Relaxed crystal structures

NbCoRu (P63/mmc), relaxed in r2SCAN:
{"group": "P6_3/mmc", "cell": {"a": 4.227, "c": 5.301}, "sites": [["Nb", "2c", "1/3", "2/3", 0.25], ["Co", "2d", "1/3", "2/3", 0.75], ["Ru", "2a", 0, 0, 0]]}

NbCoRu (I4mm), relaxed in r2SCAN:
{"group": "I4mm", "cell": {"a": 3.136, "c": 8.814}, "sites": [["Nb", "2a", 0, 0, 0], ["Co", "2a", 0, 0, 0.3363], ["Ru", "2a", 0, 0, 0.6661]]}

NbCoRu (Ama2), no spin, relaxed in r2SCAN:
{"group": "Ama2", "cell": {"a": 4.34, "b": 4.66, "c": 8.258}, "sites": [["Nb", "4b", 0.25, 0.2844, 0], ["Co", "4b", 0.25, 0.3375, 0.3254], ["Ru", "4b", 0.25, 0.3221, 0.6771]]}

NiRu5Al6 (Immm), relaxed in r2SCAN:
{"group": "Immm", "cell": {"a": 4.189, "b": 5.95, "c": 12.554}, "sites": [["Ni", "2a", 0, 0, 0], ["Ru", "2d", 0.5, 0, 0.5], ["Ru", "4i", 0, 0, 0.3323], ["Ru", "4j", 0.5, 0, 0.1603], ["Al", "4h", 0, 0.2448, 0.5], ["Al", "8l", 0, 0.2522, 0.1679]]}

HfRu3Ga2 (P-3m1), relaxed in r2SCAN:
{"group": "P-3m1", "cell": {"a": 4.377, "c": 5.269}, "sites": [["Hf", "1a", 0, 0, 0], ["Ru", "1b", 0, 0, 0.5], ["Ru", "2d", "1/3", "2/3", 0.1894], ["Ga", "2d", "1/3", "2/3", 0.6825]]}

BaRu2Sb2 (I4/mmm), relaxed in r2SCAN:
{"group": "I4/mmm", "cell": {"a": 4.467, "c": 12.348}, "sites": [["Ba", "2a", 0, 0, 0], ["Ru", "4d", 0, 0.5, 0.25], ["Sb", "4e", 0, 0, 0.3547]]}
